Relaxed structures: F-43m ZnS(110) on I-42d MgSiAs2(100)

6 cells of ZnS(110) on 2 of MgSiAs2(100), with [001] along [001]; the film is strained by +3.6% and −0.7% in the plane and −0.5% along its normal. The learned potential PET-MAD placed the film on the substrate, for up to three pairs of terminations. DFT then relaxed up to 6 Å on each side of the interface, with the rest of the substrate held and the rest of the film rigid, and the same atoms of each slab alone.

The interface (64 As, 32 Mg, 60 S, 32 Si and 60 Zn atoms), relaxed in r2SCAN+rVV10:
248
Lattice="0 10.6697 0 -11.8016 0 0 0 0 56" pbc="T T F"
Si -6.625 6.379 6.942
Si -0.724 6.379 6.942
As -9.745 1.557 8.425
As -3.845 1.557 8.425
As -6.694 4.639 8.434
As -0.793 4.639 8.434
Mg -11.393 10.383 8.543
Mg -5.493 10.383 8.543
As -10.845 6.448 8.652
As -4.944 6.448 8.652
As -7.612 9.03 8.727
As -1.711 9.03 8.727
Si -8.849 0.053 9.978
Si -2.949 0.053 9.978
Mg -11.616 2.61 9.974
Mg -5.715 2.61 9.974
Mg -8.795 5.276 9.974
Mg -2.894 5.276 9.974
Si -6.028 7.956 10.165
Si -0.127 7.956 10.165
As -10.355 9.343 11.281
As -4.454 9.343 11.281
As -7.55 1.348 11.501
As -1.649 1.348 11.501
As -7.244 6.618 11.616
As -1.343 6.618 11.616
As -10.311 4.01 11.737
As -4.41 4.01 11.737
Mg -5.901 0 13.011
Mg 0 0 13.011
Si -8.851 2.667 13.011
Si -2.95 2.667 13.011
Si -5.901 5.335 13.011
Si 0 5.335 13.011
Mg -8.851 8.002 13.011
Mg -2.95 8.002 13.011
As -7.376 4.001 14.273
As -1.475 4.001 14.273
As -10.114 1.334 14.486
As -4.213 1.334 14.486
As -10.539 6.669 14.486
As -4.638 6.669 14.486
As -7.376 9.336 14.699
As -1.475 9.336 14.699
Si -8.851 0 15.961
Si -2.95 0 15.961
Mg -5.901 2.667 15.961
Mg 0 2.667 15.961
Mg -8.851 5.335 15.961
Mg -2.95 5.335 15.961
Si -5.901 8.002 15.961
Si 0 8.002 15.961
As -10.326 9.336 17.224
As -4.426 9.336 17.224
As -7.589 1.334 17.437
As -1.688 1.334 17.437
As -7.163 6.669 17.437
As -1.262 6.669 17.437
As -10.326 4.001 17.649
As -4.426 4.001 17.649
Mg -5.901 0 18.912
Mg 0 0 18.912
Si -8.851 2.667 18.912
Si -2.95 2.667 18.912
Si -5.901 5.335 18.912
Si 0 5.335 18.912
Mg -8.851 8.002 18.912
Mg -2.95 8.002 18.912
As -7.376 4.001 20.174
As -1.475 4.001 20.174
As -10.114 1.334 20.387
As -4.213 1.334 20.387
As -10.539 6.669 20.387
As -4.638 6.669 20.387
As -7.376 9.336 20.6
As -1.475 9.336 20.6
Si -8.851 0 21.862
Si -2.95 0 21.862
Mg -5.901 2.667 21.862
Mg 0 2.667 21.862
Mg -8.851 5.335 21.862
Mg -2.95 5.335 21.862
Si -5.901 8.002 21.862
Si 0 8.002 21.862
As -10.326 9.336 23.125
As -4.426 9.336 23.125
As -7.589 1.334 23.337
As -1.688 1.334 23.337
As -7.163 6.669 23.337
As -1.262 6.669 23.337
As -10.326 4.001 23.55
As -4.426 4.001 23.55
Mg -5.901 0 24.813
Mg 0 0 24.813
Si -8.851 2.667 24.813
Si -2.95 2.667 24.813
Si -5.901 5.335 24.813
Si 0 5.335 24.813
Mg -8.851 8.002 24.813
Mg -2.95 8.002 24.813
As -7.438 4.048 26.092
As -1.459 3.983 26.098
As -4.076 1.211 26.253
As -10.189 1.46 26.282
As -10.549 6.635 26.343
As -4.661 6.678 26.296
As -7.39 9.329 26.34
As -1.452 9.28 26.545
Mg -5.94 2.491 27.5
Si -8.907 10.642 27.54
Si -5.999 8.019 27.697
Mg -2.872 5.429 27.759
Mg -8.903 5.364 27.936
Si -0.001 7.961 27.875
Si -2.903 10.591 27.872
Mg -0.15 2.554 27.956
As -10.428 9.556 28.929
As -7.365 0.954 29.007
As -4.43 3.83 29.017
As -4.686 9.505 28.98
As -7.292 6.881 29.317
As -1.209 6.576 29.39
As -1.675 1.157 29.556
As -10.158 3.599 29.645
Zn -6.025 5.069 30.223
Mg -2.922 8.224 30.319
Mg -8.118 9.153 30.274
Si -8.604 2.142 30.616
Si -3.516 2.39 30.576
S -7.266 3.696 31.736
Zn -1.024 5.565 31.662
Zn -0.916 0.092 31.829
S -10.829 4.289 31.789
Zn -4.716 0.545 31.862
S -2.813 3.981 31.935
S -10.699 9.63 32.071
S -2.932 9.643 32.214
S -6.839 9.948 32.157
Zn -8.969 0.469 32.301
Zn -8.842 5.231 32.412
S -4.924 6.822 33.676
S -0.998 6.829 33.7
S -0.955 1.523 33.795
S -8.778 6.958 33.813
Zn -10.867 8.187 33.826
Zn -6.688 8.287 33.792
Zn -10.894 2.841 33.926
Zn -3.029 8.104 33.939
S -4.862 1.63 33.969
Zn -6.827 2.816 33.989
Zn -2.876 2.891 33.958
S -8.882 1.713 34.185
Zn -0.967 0.196 35.733
S -10.827 4.308 35.725
Zn -4.908 5.648 35.656
Zn -0.997 5.589 35.712
Zn -8.86 0.11 35.849
Zn -4.905 0.175 35.781
S -6.862 4.303 35.755
S -2.942 4.295 35.782
Zn -8.828 5.579 35.752
S -10.828 9.524 35.756
S -6.873 9.559 35.766
S -2.931 9.56 35.774
S -8.843 1.581 37.644
S -4.909 1.581 37.644
S -0.975 1.581 37.644
Zn -10.81 2.88 37.644
Zn -6.876 2.88 37.644
Zn -2.942 2.88 37.644
S -8.843 6.916 37.644
S -4.909 6.916 37.644
S -0.975 6.916 37.644
Zn -10.81 8.215 37.644
Zn -6.876 8.215 37.644
Zn -2.942 8.215 37.644
Zn -8.843 0.212 39.533
Zn -4.909 0.212 39.533
Zn -0.975 0.212 39.533
S -10.81 4.248 39.533
S -6.876 4.248 39.533
S -2.942 4.248 39.533
Zn -8.843 5.547 39.533
Zn -4.909 5.547 39.533
Zn -0.975 5.547 39.533
S -10.81 9.583 39.533
S -6.876 9.583 39.533
S -2.942 9.583 39.533
S -8.843 1.581 41.422
S -4.909 1.581 41.422
S -0.975 1.581 41.422
Zn -10.81 2.88 41.422
Zn -6.876 2.88 41.422
Zn -2.942 2.88 41.422
S -8.843 6.916 41.422
S -4.909 6.916 41.422
S -0.975 6.916 41.422
Zn -10.81 8.215 41.422
Zn -6.876 8.215 41.422
Zn -2.942 8.215 41.422
Zn -8.843 0.212 43.311
Zn -4.909 0.212 43.311
Zn -0.975 0.212 43.311
S -10.81 4.248 43.311
S -6.876 4.248 43.311
S -2.942 4.248 43.311
Zn -8.843 5.547 43.311
Zn -4.909 5.547 43.311
Zn -0.975 5.547 43.311
S -10.81 9.583 43.311
S -6.876 9.583 43.311
S -2.942 9.583 43.311
S -8.841 1.564 45.216
S -4.907 1.564 45.216
S -0.974 1.564 45.216
Zn -10.808 2.871 45.175
Zn -6.874 2.871 45.175
Zn -2.941 2.871 45.175
S -8.841 6.899 45.216
S -4.907 6.899 45.216
S -0.974 6.899 45.216
Zn -10.808 8.206 45.175
Zn -6.874 8.206 45.175
Zn -2.941 8.206 45.175
S -10.809 4.246 47.077
S -6.875 4.246 47.077
S -2.941 4.246 47.077
S -10.809 9.581 47.077
S -6.875 9.581 47.077
S -2.941 9.581 47.077
Zn -8.841 0.209 47.157
Zn -4.907 0.209 47.157
Zn -0.973 0.209 47.157
Zn -8.841 5.544 47.157
Zn -4.907 5.544 47.157
Zn -0.973 5.544 47.157
Zn -10.812 2.495 48.542
Zn -6.878 2.495 48.542
Zn -2.944 2.495 48.542
Zn -10.812 7.83 48.542
Zn -6.878 7.83 48.542
Zn -2.944 7.83 48.542
S -8.844 1.496 49.074
S -4.91 1.496 49.074
S -0.976 1.496 49.074
S -8.844 6.831 49.074
S -4.91 6.831 49.074
S -0.976 6.831 49.074

The strained slab of F-43m ZnS(110) alone (60 S and 60 Zn atoms), relaxed in r2SCAN+rVV10:
120
Lattice="0 10.6697 0 -11.8016 0 0 0 0 30.24" pbc="T T F"
S -10.84 4.158 6.523
S -6.905 4.158 6.521
S -2.972 4.157 6.523
S -10.84 9.491 6.522
S -6.906 9.493 6.523
S -2.972 9.491 6.523
Zn -1.006 5.159 7.05
Zn -8.873 5.157 7.053
Zn -4.939 5.159 7.054
Zn -8.874 10.493 7.052
Zn -4.939 10.494 7.052
Zn -1.006 10.493 7.051
Zn -10.836 2.871 8.442
Zn -6.902 2.871 8.442
Zn -2.969 2.871 8.443
Zn -10.836 8.206 8.443
Zn -6.903 8.206 8.442
Zn -2.967 8.206 8.443
S -8.87 1.572 8.524
S -4.937 1.571 8.525
S -1.003 1.572 8.524
S -8.871 6.906 8.524
S -4.936 6.907 8.525
S -1.002 6.906 8.523
Zn -8.868 0.194 10.423
Zn -4.935 0.194 10.423
Zn -1.001 0.194 10.422
S -10.838 4.224 10.385
S -6.902 4.223 10.386
S -2.97 4.223 10.386
Zn -8.868 5.528 10.423
Zn -4.935 5.529 10.424
Zn -1.002 5.529 10.422
S -10.836 9.558 10.386
S -6.903 9.558 10.385
S -2.969 9.558 10.386
S -8.869 1.574 12.289
S -4.935 1.574 12.289
S -1.001 1.574 12.289
Zn -10.836 2.873 12.289
Zn -6.902 2.873 12.289
Zn -2.968 2.873 12.289
S -8.869 6.908 12.289
S -4.935 6.908 12.289
S -1.001 6.908 12.289
Zn -10.836 8.207 12.289
Zn -6.902 8.207 12.289
Zn -2.968 8.207 12.289
Zn -8.869 0.205 14.178
Zn -4.935 0.205 14.178
Zn -1.001 0.205 14.178
S -10.836 4.241 14.177
S -6.902 4.241 14.177
S -2.968 4.241 14.177
Zn -8.869 5.54 14.178
Zn -4.935 5.54 14.178
Zn -1.001 5.54 14.178
S -10.836 9.576 14.177
S -6.902 9.576 14.177
S -2.968 9.576 14.177
S -8.869 1.574 16.066
S -4.935 1.574 16.066
S -1.001 1.574 16.066
Zn -10.836 2.873 16.066
Zn -6.902 2.873 16.066
Zn -2.968 2.873 16.066
S -8.869 6.908 16.066
S -4.935 6.908 16.066
S -1.001 6.908 16.066
Zn -10.836 8.207 16.066
Zn -6.902 8.207 16.066
Zn -2.968 8.207 16.066
Zn -8.869 0.205 17.955
Zn -4.935 0.205 17.955
Zn -1.001 0.205 17.955
S -10.836 4.241 17.955
S -6.902 4.241 17.955
S -2.968 4.241 17.955
Zn -8.869 5.54 17.955
Zn -4.935 5.54 17.955
Zn -1.001 5.54 17.955
S -10.836 9.576 17.955
S -6.902 9.576 17.955
S -2.968 9.576 17.955
Zn -10.834 2.864 19.819
Zn -6.9 2.864 19.819
Zn -2.966 2.864 19.819
Zn -10.834 8.199 19.819
Zn -6.9 8.199 19.819
Zn -2.966 8.199 19.819
S -8.867 1.557 19.861
S -4.933 1.557 19.861
S -1 1.557 19.861
S -8.867 6.892 19.861
S -4.933 6.892 19.861
S -1 6.892 19.861
S -10.835 4.239 21.721
S -6.901 4.239 21.721
S -2.967 4.239 21.721
S -10.835 9.574 21.721
S -6.901 9.574 21.721
S -2.967 9.574 21.721
Zn -8.867 0.202 21.801
Zn -4.933 0.202 21.801
Zn -0.999 0.202 21.801
Zn -8.867 5.537 21.801
Zn -4.933 5.537 21.801
Zn -0.999 5.537 21.801
Zn -10.838 2.487 23.186
Zn -6.904 2.487 23.186
Zn -2.97 2.487 23.186
Zn -10.838 7.822 23.186
Zn -6.904 7.822 23.186
Zn -2.97 7.822 23.186
S -8.87 1.489 23.719
S -4.936 1.489 23.719
S -1.002 1.489 23.719
S -8.87 6.824 23.719
S -4.936 6.824 23.719
S -1.002 6.824 23.719
